Relaxed structures from a DFT study of N on O's site in amorphous In-Ga-Zn oxide (In:Ga:Zn = 1:1:2)

They can include metastable forms and reference structures, such as a clean host or a free molecule. Learned potentials proposed many of the starting structures, and made any amorphous part.

A periodic cell (Ga18In18NO89Zn36, charge +1), relaxed in r2SCAN:
162
Lattice="12.6079 0 0 0 12.6079 0 0 0 12.6079" pbc="T T T"
O 9.904 0.08 0.077
O 1.595 6.22 0.153
O 10.883 9.607 0.156
O 5.093 9.785 0.18
O 3.151 11.846 0.224
O 11.528 6.814 0.27
O 8.123 9.261 0.294
O 1.372 9.83 0.26
In 9.667 7.778 0.476
Zn 5.275 12.108 0.483
O 7.32 11.945 0.732
Zn 11.687 0.345 0.939
O 2.437 3.259 0.854
O 7.775 5.684 0.859
Ga 6.159 6.535 0.924
In 2.43 1.032 1.003
Zn 3.3 10.006 0.992
Ga 12.406 9.732 1.194
Ga 8.536 0.605 1.315
O 8.185 2.369 1.41
Zn 2.989 6.7 1.364
O 4.463 1.442 1.517
Ga 10.724 3.722 1.477
Ga 0.211 6.378 1.525
Zn 6.724 10.07 1.454
In 4.526 3.604 1.747
O 12.386 4.572 1.707
O 4.632 5.774 1.716
O 11.387 2.05 1.85
O 12.157 11.342 2.04
O 6.234 7.929 2.178
O 3.271 8.499 2.329
O 12.429 8.349 2.431
Zn 8.522 5.815 2.616
O 9.444 7.678 2.583
O 5.127 11.572 2.613
In 1.045 3.238 2.743
O 9.45 0.141 2.845
O 1.379 1.163 2.812
O 1.628 6.341 2.84
O 9.691 4.347 2.874
Ga 4.758 0.662 3.2
Zn 7.857 2.995 3.176
Ga 4.721 7.797 3.281
N 5.968 3.405 3.399
Zn 1.574 8.273 3.421
O 7.501 10.303 3.353
O 2.985 3.606 3.56
In 10.639 1.652 3.819
Ga 10.821 8.191 3.774
In 7.615 8.328 3.864
Ga 12.206 11.19 3.867
O 5.576 2.138 4.112
Zn 8.696 11.587 4.067
O 12.075 3.304 4.212
Zn 2.64 5.379 4.232
Zn 10.934 4.904 4.264
O 7.494 6.22 4.251
Zn 5.733 10.8 4.329
O 11.624 6.682 4.417
Ga 1.669 0.422 4.538
O 11.076 9.882 4.51
O 1.338 11.177 4.525
O 3.53 0.5 4.551
O 8.825 2.275 4.622
O 4.314 6.471 4.606
O 5.497 8.843 4.62
O 11.861 0.191 4.681
In 5.867 4.899 4.952
Zn 3.702 2.4 5.231
O 9.239 8.228 5.244
O 1.655 8.354 5.295
O 1.594 1.85 5.833
O 1.4 5.036 5.796
O 9.014 11.736 5.926
O 5.806 11.831 5.933
In 0.407 6.87 5.972
O 10.126 4.795 6.052
In 8.772 6.375 6.069
Zn 1.904 10.142 6.132
In 0.075 3.233 6.172
Zn 9.913 9.897 6.217
O 4.539 3.907 6.27
Zn 10.8 12.586 6.34
In 4.497 7.972 6.359
O 10.846 1.912 6.531
In 8.846 3.065 6.517
O 7.251 4.874 6.624
O 3.809 9.879 6.818
Zn 7.37 12.599 6.849
Zn 3.057 4.931 7.007
Ga 4.259 12.025 6.954
O 4.151 1.315 7.174
O 6.414 7.826 7.318
O 2.261 11.969 7.265
O 7.318 1.884 7.438
O 3.148 6.816 7.508
Zn 5.515 2.617 7.57
O 11.738 6.992 7.578
O 11.149 11.219 7.69
In 2.197 1.464 7.918
O 9.211 9.415 7.997
O 12.178 3.804 8.081
Zn 10.674 5.133 8.093
Zn 7.195 9.412 8.072
O 1.249 9.565 8.093
O 8.995 6.469 8.214
O 2.411 3.669 8.342
In 6.892 6.027 8.394
O 7.543 11.351 8.421
O 9.426 3.473 8.538
In 10.985 1.959 8.641
Zn 10.187 7.925 8.746
Zn 0.452 7.964 8.689
In 0.435 11.46 8.69
O 0.317 0.975 8.797
Ga 9.45 11.248 8.771
O 4.623 11.605 8.803
In 3.221 10.001 8.868
O 9.648 0.43 9.212
Zn 0.898 4.567 9.218
O 5.094 5.768 9.313
Zn 7.743 2.931 9.355
O 5.557 2.976 9.581
In 3.23 6.589 9.642
Zn 3.653 3.247 9.823
O 1.138 6.442 9.768
Zn 6.286 11.561 9.861
O 11.637 8.369 10.021
O 6.428 9.472 10.12
O 2.651 1.626 10.184
O 7.416 4.939 10.228
O 11.006 5.348 10.169
O 2.263 11.371 10.164
Zn 3.745 0.055 10.34
O 3.681 8.524 10.279
O 9.459 10.478 10.54
Zn 9.115 5.686 10.556
Zn 0.684 1.609 10.736
O 12.372 11.18 10.717
O 11.258 2.105 10.763
Zn 8.076 8.995 10.904
Zn 9.527 1.052 11.045
O 3.43 4.834 11.025
Ga 5.596 5.005 10.953
Ga 11.172 9.867 10.95
O 0.627 3.798 11.129
Zn 12.196 6.747 11.074
O 9.207 7.5 11.052
O 5.493 0.146 11.212
O 7.981 2.229 11.16
Ga 11.328 3.864 11.207
Zn 6.038 1.991 11.302
Ga 5.216 8.684 11.314
O 5.607 6.893 11.811
Ga 1.395 11.361 11.786
Ga 1.992 4.51 12.164
O 0.755 0.49 12.398
O 5.767 3.751 12.375
O 10.014 4.129 12.463
Zn 7.928 3.697 12.598
Zn 9.045 10.945 12.56

A periodic cell (Ga18In18NO89Zn36, charge +1), relaxed in HSE06:
162
Lattice="12.6079 0 0 0 12.6079 0 0 0 12.6079" pbc="T T T"
Zn 7.893 3.687 0.009
O 9.9 0.104 0.074
O 10.926 9.633 0.146
O 1.621 6.185 0.154
O 5.099 9.776 0.187
O 3.16 11.861 0.246
O 11.567 6.842 0.284
O 8.164 9.299 0.329
O 1.39 9.852 0.281
In 9.733 7.849 0.51
Zn 5.272 12.139 0.476
O 7.314 11.965 0.73
O 2.443 3.241 0.841
Zn 11.693 0.355 0.933
O 7.704 5.601 0.894
In 2.428 1.034 1.011
Ga 6.132 6.507 0.952
Zn 3.32 10.019 1.012
Ga 12.427 9.76 1.208
Ga 8.536 0.611 1.315
O 8.183 2.367 1.418
Zn 2.985 6.712 1.378
O 4.454 1.442 1.524
Ga 10.716 3.72 1.472
Ga 0.236 6.329 1.499
Zn 6.736 10.097 1.455
In 4.518 3.593 1.748
O 12.394 4.541 1.693
O 4.601 5.742 1.707
O 11.367 2.05 1.852
O 12.158 11.364 2.049
O 6.221 7.896 2.2
O 3.273 8.497 2.352
O 12.407 8.406 2.461
Zn 8.523 5.825 2.601
O 9.443 7.68 2.581
O 5.137 11.578 2.628
In 1.033 3.224 2.745
O 9.434 0.145 2.845
O 1.368 1.164 2.806
O 1.6 6.358 2.836
O 9.698 4.365 2.857
Ga 4.753 0.662 3.199
Zn 7.843 2.989 3.18
Ga 4.716 7.799 3.307
N 5.945 3.391 3.405
Zn 1.553 8.283 3.424
O 7.492 10.281 3.363
O 2.955 3.611 3.543
In 10.633 1.647 3.804
Ga 10.825 8.2 3.763
In 7.607 8.311 3.862
Ga 12.185 11.194 3.873
Zn 8.709 11.559 4.049
O 5.563 2.143 4.098
O 12.074 3.299 4.217
Zn 2.631 5.384 4.219
O 7.489 6.211 4.247
Zn 10.917 4.889 4.27
Zn 5.727 10.785 4.339
O 11.592 6.681 4.415
Ga 1.66 0.422 4.533
O 3.511 0.512 4.528
O 11.029 9.898 4.495
O 1.308 11.189 4.546
O 8.853 2.305 4.611
O 4.314 6.465 4.609
O 5.502 8.828 4.642
O 11.83 0.194 4.675
In 5.863 4.894 4.943
Zn 3.687 2.401 5.215
O 9.21 8.213 5.244
O 1.593 8.355 5.3
O 1.576 1.839 5.836
O 1.389 5.041 5.785
In 0.377 6.853 5.946
O 9.007 11.729 5.913
O 5.783 11.82 5.94
O 10.1 4.794 6.053
In 8.751 6.362 6.063
Zn 1.895 10.127 6.144
In 0.069 3.221 6.171
O 4.532 3.901 6.241
Zn 9.869 9.893 6.201
Zn 10.788 12.582 6.34
In 4.525 7.968 6.388
O 10.848 1.908 6.548
In 8.862 3.047 6.515
O 7.226 4.891 6.625
O 3.793 9.851 6.833
Zn 7.364 12.58 6.842
Zn 3.054 4.928 6.991
Ga 4.252 12.02 6.97
O 4.141 1.305 7.168
O 6.415 7.825 7.35
O 2.269 11.966 7.281
O 7.33 1.875 7.385
Zn 5.528 2.594 7.523
O 3.189 6.803 7.51
O 11.76 6.998 7.571
O 11.157 11.241 7.71
In 2.2 1.466 7.911
O 9.224 9.424 7.997
O 12.174 3.806 8.067
Zn 10.646 5.113 8.101
Zn 7.215 9.404 8.101
O 1.247 9.58 8.117
O 8.994 6.474 8.197
O 2.409 3.668 8.324
In 6.901 6.023 8.4
O 7.558 11.351 8.43
O 9.422 3.456 8.531
In 10.991 1.953 8.642
Zn 10.224 7.922 8.668
Zn 0.46 7.966 8.696
In 0.44 11.47 8.694
O 0.329 0.978 8.793
Ga 9.462 11.255 8.776
O 4.628 11.581 8.802
In 3.213 10.001 8.873
O 9.659 0.433 9.22
Zn 0.9 4.57 9.205
O 5.114 5.779 9.333
Zn 7.732 2.966 9.356
O 5.582 2.954 9.524
In 3.245 6.588 9.632
Zn 3.684 3.262 9.783
O 1.16 6.447 9.762
Zn 6.286 11.542 9.863
O 11.62 8.362 10.013
O 2.673 1.637 10.149
O 6.457 9.457 10.15
O 7.421 4.964 10.238
O 11.007 5.345 10.171
O 2.284 11.37 10.177
Zn 3.755 0.062 10.316
O 3.704 8.519 10.262
O 9.477 10.475 10.542
Zn 9.125 5.685 10.633
Zn 0.708 1.615 10.725
O 11.27 2.113 10.749
O 12.402 11.162 10.71
Zn 8.103 8.989 10.947
Ga 11.189 9.867 10.937
Zn 9.528 1.085 11.042
O 3.433 4.832 10.999
Ga 5.606 5.044 10.977
O 0.637 3.797 11.119
Zn 12.187 6.749 11.061
O 5.496 0.151 11.2
O 7.977 2.25 11.16
Ga 11.344 3.863 11.2
O 9.204 7.482 11.15
Zn 6.035 2 11.262
Ga 5.22 8.681 11.32
O 5.601 6.894 11.839
Ga 1.415 11.365 11.79
Ga 2.017 4.488 12.146
O 5.731 3.743 12.348
O 0.771 0.492 12.39
O 10.033 4.133 12.453
Zn 9.055 10.976 12.543

A periodic cell (Ga18In18NO89Zn36, net moment 1 μB), relaxed in r2SCAN:
162
Lattice="12.6079 0 0 0 12.6079 0 0 0 12.6079" pbc="T T T"
O 9.875 0.103 0.084
Zn 7.794 3.624 0.093
O 1.654 6.197 0.074
O 3.273 11.953 0.093
O 10.948 9.666 0.161
O 5.115 9.837 0.151
Zn 5.33 12.014 0.243
O 11.6 6.888 0.282
O 8.143 9.328 0.327
O 1.473 9.98 0.401
In 9.751 7.873 0.623
O 2.503 3.236 0.812
O 7.252 11.991 0.755
Zn 11.695 0.393 0.913
In 2.531 1.054 0.992
O 7.618 5.471 0.952
Ga 6.124 6.499 0.968
Ga 12.45 9.845 1.231
Ga 8.513 0.621 1.339
Zn 2.97 6.809 1.294
Zn 3.443 10.218 1.276
Ga 10.691 3.801 1.428
O 12.476 4.471 1.444
Ga 0.264 6.281 1.43
O 8.251 2.407 1.523
Zn 6.701 10.06 1.471
O 4.537 1.45 1.638
O 4.546 5.795 1.696
O 11.357 2.111 1.797
In 4.523 3.615 1.783
O 12.119 11.441 2.07
O 6.227 7.894 2.181
O 3.292 8.471 2.354
O 12.461 8.518 2.499
O 9.535 8.026 2.631
O 4.683 11.203 2.624
In 0.995 3.203 2.667
O 9.871 4.824 2.662
O 1.393 1.154 2.762
Zn 7.995 4.984 2.798
O 1.567 6.352 2.784
O 9.426 0.137 2.863
Ga 4.894 0.374 3.136
N 6.165 3.872 3.232
Zn 7.408 2.364 3.329
Ga 4.721 7.719 3.301
Zn 1.573 8.294 3.409
O 7.325 10.301 3.357
O 2.954 3.626 3.504
O 6.62 0.67 3.661
In 10.592 1.682 3.74
In 7.726 8.306 3.741
Ga 10.934 8.302 3.79
Ga 12.191 11.266 3.895
Zn 8.131 11.945 4.011
O 12.057 3.374 4.148
Zn 2.572 5.397 4.176
Zn 10.873 4.987 4.254
O 7.513 6.224 4.27
O 3.632 0.7 4.449
Zn 5.576 10.626 4.357
Ga 1.759 0.451 4.481
O 8.929 2.689 4.452
O 11.637 6.753 4.455
O 1.366 11.242 4.507
O 4.25 6.408 4.621
O 11.844 0.281 4.669
O 5.485 8.706 4.667
O 11.221 9.911 4.674
In 5.862 4.975 5.037
Zn 3.527 2.504 5.152
O 1.709 8.342 5.292
O 9.193 8.278 5.272
O 1.603 1.886 5.788
O 1.389 5.029 5.773
O 8.936 11.791 5.799
In 8.78 6.407 6.049
In 0.423 6.889 5.975
O 5.708 11.634 5.976
In 0.002 3.24 6.123
O 10.15 4.832 6.079
Zn 9.774 9.988 6.094
Zn 1.865 10.146 6.116
O 4.522 3.818 6.191
Zn 10.709 12.603 6.256
In 4.478 7.954 6.386
O 10.794 1.935 6.522
In 8.839 3.092 6.476
O 7.235 4.914 6.682
Zn 7.296 12.532 6.734
O 3.73 9.83 6.851
Zn 3.049 4.901 6.951
Ga 4.221 11.947 7.017
O 7.288 1.822 7.064
O 4.154 1.228 7.239
O 2.221 11.968 7.248
O 6.38 7.839 7.382
Zn 5.559 2.512 7.482
O 3.151 6.763 7.509
O 11.775 6.984 7.593
O 11.123 11.362 7.711
In 2.197 1.474 7.897
O 9.242 9.473 7.945
Zn 7.229 9.413 8.034
O 12.155 3.791 8.063
Zn 10.62 5.131 8.145
O 1.194 9.573 8.096
O 9.025 6.523 8.181
O 2.439 3.67 8.318
O 7.551 11.35 8.359
O 9.369 3.45 8.528
In 6.965 6.09 8.467
In 10.957 1.932 8.633
Zn 10.253 7.975 8.585
Zn 0.461 7.956 8.715
In 0.413 11.489 8.684
O 0.33 1.011 8.802
Ga 9.45 11.278 8.767
O 4.602 11.494 8.834
In 3.161 9.942 8.895
Zn 0.9 4.563 9.167
O 9.584 0.459 9.252
O 5.14 5.774 9.332
O 5.668 2.944 9.451
Zn 7.745 3.151 9.479
In 3.243 6.552 9.63
Zn 3.756 3.248 9.745
O 1.144 6.429 9.761
Zn 6.313 11.511 9.793
O 11.593 8.37 10.006
O 2.715 1.646 10.149
O 6.487 9.434 10.139
O 2.243 11.375 10.143
O 11.013 5.335 10.175
Zn 3.748 0.038 10.304
O 7.445 5.032 10.331
O 3.687 8.485 10.291
O 9.455 10.462 10.53
Zn 0.738 1.616 10.725
O 12.391 11.178 10.728
O 11.267 2.087 10.758
Ga 11.175 9.877 10.948
O 3.464 4.809 10.975
Ga 5.598 5.086 11.013
Zn 9.171 5.585 10.98
Zn 12.149 6.754 11.046
Zn 8.117 8.931 10.961
O 5.555 0.164 11.065
Zn 9.501 1.099 11.067
O 0.682 3.76 11.074
Zn 6.017 2.003 11.227
O 7.963 2.274 11.221
Ga 11.393 3.841 11.186
O 9.207 7.433 11.282
Ga 5.224 8.702 11.315
Ga 1.435 11.386 11.794
O 5.606 6.91 11.851
Ga 2.04 4.475 12.124
O 5.676 3.704 12.324
O 0.801 0.515 12.4
O 10.003 4.161 12.369
Zn 9.052 10.974 12.561

A periodic cell (Ga18In18NO89Zn36, net moment 1 μB), relaxed in HSE06:
162
Lattice="12.6079 0 0 0 12.6079 0 0 0 12.6079" pbc="T T T"
O 9.856 0.14 0.091
O 1.678 6.141 0.058
O 3.257 11.931 0.081
Zn 7.757 3.629 0.17
O 10.977 9.685 0.163
O 5.122 9.829 0.156
O 11.627 6.896 0.295
Zn 5.309 12.087 0.262
O 8.187 9.359 0.369
O 1.467 9.973 0.404
In 9.807 7.943 0.633
O 7.247 12.011 0.739
O 2.532 3.182 0.755
Zn 11.683 0.366 0.909
O 7.621 5.523 0.941
In 2.523 1.02 0.982
Ga 6.082 6.48 0.981
Zn 2.951 6.8 1.304
Ga 12.461 9.861 1.251
Zn 3.456 10.21 1.277
Ga 8.494 0.631 1.375
Ga 10.706 3.719 1.404
O 12.516 4.365 1.359
Ga 0.276 6.164 1.366
Zn 6.699 10.087 1.459
O 4.539 1.396 1.581
O 8.296 2.423 1.561
In 4.471 3.583 1.731
O 4.512 5.749 1.659
O 11.387 2.067 1.835
O 12.141 11.453 2.083
O 6.189 7.862 2.21
O 3.255 8.458 2.37
O 9.448 7.791 2.647
O 12.372 8.585 2.55
O 4.665 11.208 2.636
In 0.954 3.13 2.664
O 10.038 4.78 2.675
Zn 8.434 5.687 2.653
O 9.445 0.099 2.849
O 1.426 1.114 2.762
O 1.5 6.353 2.76
Ga 4.931 0.385 3.116
N 5.941 3.7 3.302
Ga 4.685 7.738 3.32
Zn 7.399 2.429 3.351
Zn 1.497 8.277 3.399
O 7.311 10.308 3.352
O 2.872 3.632 3.459
O 6.659 0.641 3.597
In 10.573 1.648 3.747
Ga 10.863 8.281 3.807
In 7.634 8.355 3.812
Ga 12.168 11.258 3.906
Zn 8.132 11.962 4.019
Zn 2.547 5.404 4.146
O 12.083 3.325 4.179
Zn 10.947 4.942 4.314
O 7.504 6.25 4.258
O 3.668 0.731 4.428
Zn 5.552 10.652 4.362
Ga 1.813 0.423 4.479
O 8.94 2.639 4.474
O 11.59 6.761 4.502
O 1.344 11.242 4.532
O 4.246 6.408 4.609
O 11.14 9.92 4.645
O 11.803 0.26 4.681
O 5.475 8.715 4.68
In 5.874 4.969 4.981
Zn 3.511 2.551 5.077
O 1.658 8.333 5.283
O 9.159 8.277 5.26
O 1.629 1.857 5.785
O 1.382 5.035 5.762
O 8.918 11.794 5.816
In 8.767 6.401 6.044
In 0.409 6.877 5.977
O 5.694 11.632 5.997
In 0.036 3.188 6.142
O 10.111 4.829 6.082
Zn 9.742 9.994 6.098
Zn 1.869 10.123 6.125
O 4.52 3.817 6.152
Zn 10.697 12.596 6.274
In 4.502 7.946 6.413
O 10.811 1.928 6.549
In 8.857 3.067 6.475
O 7.201 4.959 6.652
Zn 7.286 12.537 6.753
Zn 3.057 4.896 6.93
O 3.722 9.793 6.87
O 7.289 1.836 7.047
Ga 4.23 11.942 7.056
O 4.18 1.206 7.319
O 2.248 11.959 7.254
O 6.389 7.858 7.389
Zn 5.561 2.528 7.455
O 3.183 6.749 7.507
O 11.786 6.993 7.595
O 11.123 11.374 7.742
In 2.216 1.46 7.893
O 12.158 3.797 8.046
O 9.243 9.486 7.953
Zn 10.605 5.12 8.143
Zn 7.235 9.424 8.07
O 1.186 9.584 8.107
O 9.017 6.533 8.159
O 2.437 3.659 8.289
In 6.963 6.099 8.448
O 7.554 11.364 8.39
O 9.374 3.444 8.516
In 10.964 1.929 8.64
Zn 10.259 7.978 8.561
Zn 0.456 7.964 8.726
In 0.415 11.494 8.69
O 0.343 1.009 8.784
Ga 9.45 11.293 8.783
In 3.147 9.933 8.901
O 4.605 11.447 8.856
Zn 0.91 4.567 9.146
O 9.594 0.47 9.27
O 5.158 5.813 9.338
O 5.682 2.985 9.44
Zn 7.763 3.196 9.501
In 3.254 6.552 9.622
Zn 3.76 3.241 9.712
O 1.162 6.436 9.75
Zn 6.306 11.496 9.822
O 11.583 8.378 10.008
O 2.722 1.641 10.131
O 2.237 11.366 10.139
O 11.007 5.34 10.178
O 6.504 9.421 10.171
Zn 3.745 0.029 10.294
O 7.456 5.072 10.317
O 3.692 8.48 10.282
O 9.457 10.47 10.544
Zn 0.751 1.611 10.713
O 11.278 2.102 10.746
O 12.399 11.167 10.72
O 3.478 4.799 10.94
Ga 11.175 9.885 10.947
O 0.694 3.758 11.041
Ga 5.613 5.098 11
Zn 9.171 5.597 11.031
Zn 12.135 6.763 11.033
Zn 8.129 8.93 11.007
O 5.548 0.184 11.065
Zn 9.5 1.144 11.076
Zn 6.034 2.022 11.191
O 7.965 2.319 11.242
Ga 11.412 3.851 11.172
O 9.229 7.444 11.331
Ga 5.217 8.695 11.321
Ga 1.438 11.373 11.792
O 5.595 6.91 11.862
Ga 2.067 4.434 12.087
O 5.689 3.729 12.322
O 0.8 0.501 12.39
O 10.034 4.152 12.37
Zn 9.022 11.027 12.534

A periodic cell (Ga18In18NO89Zn36, charge -1), relaxed in r2SCAN:
162
Lattice="12.6079 0 0 0 12.6079 0 0 0 12.6079" pbc="T T T"
Zn 7.971 3.605 0.004
O 9.871 0.041 0.097
O 1.57 6.263 0.105
O 5.084 9.839 0.131
Zn 9.155 10.841 0.107
O 3.245 11.968 0.092
O 10.885 9.588 0.167
O 11.47 6.795 0.288
O 8.1 9.239 0.329
Zn 5.328 11.993 0.261
O 1.435 9.963 0.394
In 9.483 7.528 0.595
O 2.499 3.284 0.846
O 7.25 11.929 0.766
Zn 11.676 0.369 0.942
O 7.851 5.881 0.893
Ga 6.163 6.585 0.943
In 2.531 1.097 0.98
Ga 12.396 9.768 1.204
Ga 8.483 0.589 1.337
Zn 2.956 6.8 1.303
Zn 3.418 10.22 1.265
O 8.189 2.368 1.488
Ga 10.719 3.813 1.466
Ga 0.193 6.393 1.503
Zn 6.684 10.041 1.485
O 4.542 1.477 1.61
O 12.461 4.546 1.553
O 4.572 5.835 1.591
O 11.373 2.107 1.799
In 4.614 3.659 1.833
O 12.123 11.375 2.06
O 6.192 7.965 2.193
O 12.487 8.371 2.415
O 3.268 8.494 2.351
O 9.54 8.048 2.59
O 4.691 11.207 2.592
In 1.032 3.249 2.692
O 9.791 4.737 2.708
Zn 7.899 5.008 2.71
O 9.452 0.095 2.83
O 1.403 1.181 2.763
O 1.609 6.335 2.806
Ga 4.914 0.382 3.095
N 6.259 3.965 3.155
Zn 7.325 2.37 3.342
Ga 4.707 7.784 3.315
Zn 1.582 8.276 3.419
O 7.345 10.304 3.384
O 2.993 3.632 3.538
O 6.635 0.599 3.638
In 10.574 1.67 3.722
In 7.759 8.323 3.733
Ga 10.899 8.271 3.791
Ga 12.217 11.268 3.887
Zn 8.159 11.963 4.031
O 12.055 3.361 4.154
Zn 10.869 4.976 4.235
Zn 2.608 5.405 4.199
O 7.524 6.315 4.311
O 3.664 0.707 4.428
O 11.665 6.727 4.417
Zn 5.61 10.687 4.371
Ga 1.797 0.468 4.466
O 8.871 2.515 4.514
O 1.389 11.264 4.513
O 4.266 6.438 4.613
O 11.282 9.881 4.643
O 11.829 0.27 4.657
O 5.42 8.782 4.687
In 5.886 4.952 4.95
Zn 3.574 2.499 5.174
O 9.287 8.286 5.258
O 1.693 8.364 5.3
O 1.629 1.875 5.795
O 1.402 5.027 5.785
O 8.942 11.799 5.831
In 8.782 6.424 6.042
In 0.426 6.882 5.964
O 5.732 11.668 6.022
In 0.029 3.22 6.113
O 10.148 4.839 6.058
Zn 9.832 9.997 6.104
Zn 1.869 10.166 6.131
O 4.544 3.847 6.208
Zn 10.718 0.008 6.261
In 4.456 7.964 6.383
O 10.824 1.938 6.53
In 8.846 3.098 6.475
O 7.248 4.88 6.639
Zn 7.315 12.569 6.793
O 3.734 9.848 6.881
Zn 3.059 4.9 6.976
Ga 4.23 11.959 7.045
O 4.147 1.249 7.219
O 7.317 1.862 7.3
O 2.227 11.971 7.277
O 6.366 7.841 7.376
Zn 5.522 2.555 7.518
O 3.138 6.771 7.52
O 11.761 6.98 7.576
O 11.126 11.315 7.679
In 2.198 1.472 7.925
O 9.22 9.461 7.94
O 12.196 3.788 8.051
Zn 10.691 5.135 8.064
Zn 7.205 9.419 8.063
O 1.187 9.571 8.103
O 9.008 6.502 8.203
O 2.443 3.67 8.349
In 6.895 6.044 8.38
O 7.549 11.362 8.391
O 9.414 3.477 8.512
In 10.971 1.954 8.635
Zn 10.227 7.978 8.621
Zn 0.458 7.942 8.711
In 0.391 11.478 8.707
O 0.325 1 8.812
Ga 9.454 11.26 8.765
In 3.149 9.966 8.913
O 4.585 11.534 8.872
O 9.626 0.444 9.221
Zn 0.898 4.551 9.211
Zn 7.74 2.982 9.349
O 5.101 5.75 9.325
O 5.604 2.933 9.498
In 3.224 6.55 9.653
Zn 3.716 3.261 9.823
O 1.129 6.426 9.775
Zn 6.304 11.556 9.82
O 11.612 8.356 10.002
O 11.025 5.323 10.142
O 6.461 9.478 10.12
O 2.678 1.648 10.19
O 7.437 4.964 10.194
O 2.214 11.381 10.163
O 3.676 8.489 10.284
Zn 3.722 0.044 10.38
Zn 9.14 5.722 10.494
O 9.46 10.478 10.528
O 12.359 11.155 10.744
Zn 0.705 1.628 10.752
O 11.258 2.09 10.76
O 3.435 4.83 11.035
Ga 5.658 5.099 10.991
Zn 8.107 9.008 10.952
Ga 11.149 9.835 10.972
O 5.545 0.2 11.106
Zn 9.528 1.003 11.062
O 8.005 2.216 11.134
O 0.635 3.79 11.128
Zn 12.126 6.752 11.089
O 9.204 7.484 11.116
Ga 11.328 3.848 11.205
Zn 6.056 2.036 11.266
Ga 5.221 8.714 11.295
O 5.659 6.935 11.797
Ga 1.394 11.386 11.814
Ga 1.989 4.532 12.178
O 5.855 3.792 12.338
O 0.778 0.517 12.42
O 9.986 4.118 12.424

A periodic cell (Ga18In18NO89Zn36, charge -1), relaxed in HSE06:
162
Lattice="12.6079 0 0 0 12.6079 0 0 0 12.6079" pbc="T T T"
O 9.864 0.042 0.096
O 1.576 6.243 0.119
O 10.928 9.601 0.149
O 5.089 9.84 0.133
Zn 9.232 10.822 0.143
O 3.248 11.985 0.119
Zn 5.319 11.992 0.233
O 11.468 6.791 0.302
O 8.138 9.257 0.36
O 1.449 9.981 0.405
In 9.468 7.491 0.608
O 2.488 3.275 0.843
O 7.219 11.936 0.783
Zn 11.68 0.372 0.943
O 7.845 5.915 0.928
In 2.53 1.105 0.99
Ga 6.148 6.584 0.961
Ga 12.414 9.78 1.207
Ga 8.467 0.577 1.328
Zn 2.958 6.787 1.326
Zn 3.433 10.225 1.284
O 8.166 2.348 1.481
Ga 10.722 3.804 1.473
Ga 0.2 6.371 1.492
Zn 6.7 10.058 1.486
O 4.524 1.496 1.635
O 12.459 4.533 1.572
O 4.565 5.798 1.561
O 11.361 2.1 1.812
In 4.611 3.654 1.854
O 12.121 11.378 2.066
O 6.17 7.955 2.216
O 12.483 8.393 2.42
O 3.269 8.485 2.367
O 9.545 8.043 2.585
O 4.673 11.209 2.625
In 1.025 3.24 2.698
O 9.782 4.711 2.71
Zn 7.891 5.004 2.715
O 9.435 0.088 2.817
O 1.406 1.186 2.767
O 1.59 6.345 2.81
Ga 4.908 0.383 3.099
N 6.248 3.955 3.168
Zn 7.323 2.357 3.344
Ga 4.702 7.804 3.349
Zn 1.576 8.28 3.421
O 7.336 10.281 3.399
O 2.97 3.644 3.527
O 6.62 0.592 3.655
In 10.56 1.655 3.712
In 7.771 8.308 3.712
Ga 10.915 8.274 3.765
Ga 12.202 11.271 3.892
Zn 8.148 11.955 4.02
O 12.058 3.354 4.162
Zn 10.863 4.963 4.232
Zn 2.603 5.416 4.197
O 7.506 6.319 4.311
O 3.658 0.719 4.427
O 11.643 6.725 4.407
Zn 5.602 10.683 4.387
Ga 1.804 0.465 4.465
O 8.879 2.502 4.515
O 1.365 11.277 4.534
O 4.267 6.437 4.613
O 11.255 9.883 4.625
O 11.793 0.266 4.65
O 5.395 8.786 4.723
In 5.875 4.954 4.942
Zn 3.555 2.514 5.154
O 9.258 8.269 5.257
O 1.639 8.366 5.306
O 1.623 1.868 5.798
O 1.397 5.037 5.782
O 8.935 11.801 5.824
In 0.4 6.868 5.937
O 10.114 4.846 6.047
In 8.753 6.418 6.037
O 5.715 11.671 6.037
In 0.033 3.203 6.109
Zn 9.789 9.993 6.068
Zn 1.859 10.156 6.15
O 4.536 3.847 6.188
Zn 10.714 0.003 6.27
In 4.473 7.972 6.418
O 10.832 1.937 6.538
In 8.86 3.083 6.466
O 7.223 4.901 6.632
Zn 7.31 12.563 6.799
O 3.717 9.835 6.903
Zn 3.055 4.904 6.974
Ga 4.221 11.958 7.062
O 4.141 1.241 7.243
O 7.323 1.871 7.277
O 2.228 11.974 7.294
O 6.366 7.846 7.403
Zn 5.521 2.548 7.496
O 3.179 6.765 7.534
O 11.779 6.981 7.564
O 11.147 11.33 7.694
In 2.201 1.479 7.925
O 9.233 9.474 7.923
O 12.201 3.792 8.03
Zn 10.689 5.124 8.041
Zn 7.226 9.417 8.086
O 1.19 9.581 8.132
O 9.002 6.51 8.199
O 2.437 3.671 8.338
In 6.877 6.041 8.368
O 7.565 11.365 8.4
O 9.423 3.472 8.489
In 10.982 1.956 8.63
Zn 10.256 7.989 8.552
Zn 0.466 7.94 8.717
In 0.404 11.491 8.711
O 0.335 1.007 8.808
Ga 9.473 11.264 8.758
In 3.144 9.967 8.928
O 4.588 11.514 8.874
O 9.643 0.448 9.205
Zn 0.896 4.553 9.21
Zn 7.746 2.99 9.329
O 5.109 5.764 9.352
O 5.608 2.939 9.472
In 3.233 6.551 9.663
Zn 3.721 3.279 9.808
O 1.146 6.43 9.774
Zn 6.305 11.543 9.819
O 11.601 8.347 9.99
O 11.025 5.317 10.134
O 6.486 9.475 10.145
O 2.685 1.659 10.172
O 7.448 4.976 10.164
O 2.236 11.385 10.178
Zn 3.732 0.06 10.348
O 3.696 8.487 10.277
Zn 9.142 5.772 10.413
O 9.492 10.481 10.518
Zn 0.715 1.636 10.749
O 11.261 2.096 10.742
O 12.391 11.142 10.734
Zn 9.539 0.995 11.047
O 3.422 4.831 11.026
Ga 5.694 5.118 10.997
Zn 8.139 9.036 10.986
Ga 11.174 9.834 10.954
O 5.545 0.208 11.09
O 8.013 2.205 11.104
O 0.624 3.796 11.129
Zn 12.099 6.753 11.085
Zn 6.064 2.046 11.228
Ga 11.318 3.847 11.197
O 9.195 7.482 11.153
Ga 5.231 8.715 11.298
O 5.672 6.944 11.812
Ga 1.416 11.395 11.821
Ga 1.991 4.522 12.172
O 5.881 3.799 12.313
O 0.787 0.521 12.419
O 9.997 4.092 12.433
Zn 7.985 3.563 12.591
